Relaxed crystal structures

CdSc2O4 (Fd-3m), relaxed in r2SCAN:
{"group": "Fd-3m", "origin": 2, "cell": {"a": 8.997}, "sites": [["Cd", "8a", 0.125, 0.125, 0.125], ["Sc", "16d", 0.5, 0.5, 0.5], ["O", "32e", 0.2655, 0.2655, 0.2655]]}
